Relaxed structures: I4/mcm TlInSe2(100) on P63mc CdS(10-10)

1 cell of TlInSe2(100) on 2 of CdS(10-10), with [001] along [0001]; the film is strained by +2.8% and −1.5% in the plane and −0.2% along its normal. The learned potential PET-MAD placed the film on the substrate, for up to three pairs of terminations. DFT then relaxed up to 6 Å on each side of the interface, with the rest of the substrate held and the rest of the film rigid, and the same atoms of each slab alone.

The interface (24 Cd, 12 In, 24 S, 24 Se and 12 Tl atoms), relaxed in r2SCAN+rVV10:
96
Lattice="0 6.7608 0 -8.2985 0 0 0 0 57.6" pbc="T T F"
S -6.224 4.019 6.749
S -2.075 4.019 6.749
Cd -6.221 6.305 7.501
Cd -2.071 6.305 7.501
Cd -4.149 3.365 7.99
Cd 0 3.365 7.99
S -8.297 0.775 8.138
S -4.147 0.775 8.138
S -4.149 4.176 10.455
S 0 4.176 10.455
Cd -4.149 6.713 10.557
Cd 0 6.713 10.557
S -6.224 0.842 11.681
S -2.075 0.842 11.681
Cd -6.224 3.383 11.681
Cd -2.075 3.383 11.681
Cd -6.224 0.003 14.077
Cd -2.075 0.003 14.077
S -6.224 4.223 14.077
S -2.075 4.223 14.077
S -4.149 0.842 15.275
S 0 0.842 15.275
Cd -4.149 3.383 15.275
Cd 0 3.383 15.275
Cd -4.149 0.003 17.67
Cd 0 0.003 17.67
S -4.149 4.223 17.67
S 0 4.223 17.67
S -6.224 0.842 18.868
S -2.075 0.842 18.868
Cd -6.224 3.383 18.868
Cd -2.075 3.383 18.868
Cd -6.224 0.003 21.264
Cd -2.075 0.003 21.264
S -6.224 4.223 21.264
S -2.075 4.223 21.264
Cd -4.147 3.354 22.439
Cd -0.006 3.382 22.42
S -8.295 0.847 22.468
S -4.137 0.812 22.466
S -4.284 4.155 24.833
S -0.053 4.298 24.79
Cd -8.269 0.096 24.905
Cd -4.055 6.707 24.865
Cd -6.394 3.068 25.751
Cd -2.11 3.479 25.995
S -6.116 0.626 26.097
S -2.055 0.96 26.103
Se -2.808 5.019 28.122
Se -7.901 2.38 28.282
In -1.417 0.443 28.73
Tl -5.653 0.344 29.125
Tl -5.295 3.768 29.697
In -1.212 3.764 29.748
Se -2.753 1.849 30.595
Se -8.224 5.794 30.631
Se -6.842 2.082 32.028
Se -3.967 5.465 32.035
In -5.411 0.397 33.425
Tl -1.262 0.402 33.395
In -5.414 3.777 33.384
Tl -1.267 3.783 33.416
Se -3.991 2.107 34.807
Se -6.832 5.451 34.808
Se -8.142 2.104 36.029
Se -2.684 5.448 36.03
Tl -5.416 0.403 37.444
In -1.265 0.397 37.413
Tl -5.411 3.783 37.423
In -1.262 3.777 37.453
Se -2.682 2.07 38.836
Se -8.141 5.487 38.836
Se -6.833 2.068 40.059
Se -3.993 5.485 40.057
In -5.414 3.777 41.441
In -5.411 0.397 41.481
Tl -1.262 0.402 41.451
Tl -1.267 3.783 41.472
Se -3.991 2.107 42.864
Se -6.832 5.451 42.864
Se -8.142 2.104 44.085
Se -2.684 5.448 44.087
Tl -5.416 0.403 45.501
In -1.265 0.397 45.469
Tl -5.411 3.783 45.48
In -1.262 3.777 45.51
Se -2.684 2.076 46.885
Se -8.139 5.48 46.884
Se -6.865 2.085 48.138
Se -3.982 5.469 48.139
Tl -1.301 0.414 49.371
Tl -1.249 3.796 49.384
In -5.427 0.396 49.581
In -5.42 3.775 49.572
Se -3.939 2.087 50.848
Se -6.904 5.46 50.854

The strained slab of I4/mcm TlInSe2(100) alone (12 In, 24 Se and 12 Tl atoms), relaxed in r2SCAN+rVV10:
48
Lattice="0 6.7608 0 -8.2985 0 0 0 0 36" pbc="T T F"
Se -2.675 5.557 6.549
Se -8.182 2.186 6.551
In -1.156 0.412 7.909
In -1.403 3.796 7.922
Tl -5.838 3.552 8.042
Tl -5.021 0.174 8.054
Se -2.691 2.026 9.363
Se -8.155 5.415 9.358
Se -6.861 2.075 10.625
Se -3.978 5.48 10.629
In -5.418 0.394 12.021
Tl -1.269 0.4 11.991
In -5.421 3.775 11.981
Tl -1.273 3.781 12.012
Se -3.998 2.104 13.404
Se -6.838 5.448 13.404
Se -8.149 2.102 14.625
Se -2.691 5.446 14.627
Tl -5.423 0.401 16.041
In -1.272 0.394 16.009
Tl -5.418 3.78 16.02
In -1.268 3.775 16.05
Se -2.689 2.068 17.433
Se -8.147 5.485 17.432
Se -6.84 2.066 18.655
Se -3.999 5.482 18.654
Tl -1.269 0.4 20.048
In -5.421 3.775 20.037
In -5.418 0.394 20.078
Tl -1.273 3.781 20.069
Se -3.998 2.104 21.46
Se -6.838 5.448 21.461
Se -8.149 2.102 22.682
Se -2.691 5.446 22.684
Tl -5.423 0.401 24.097
In -1.272 0.394 24.066
Tl -5.418 3.78 24.076
In -1.268 3.775 24.106
Se -2.691 2.074 25.481
Se -8.145 5.478 25.48
Se -6.871 2.082 26.734
Se -3.989 5.467 26.735
Tl -1.308 0.412 27.968
Tl -1.256 3.794 27.981
In -5.434 0.393 28.178
In -5.426 3.772 28.169
Se -3.945 2.085 29.445
Se -6.911 5.458 29.45
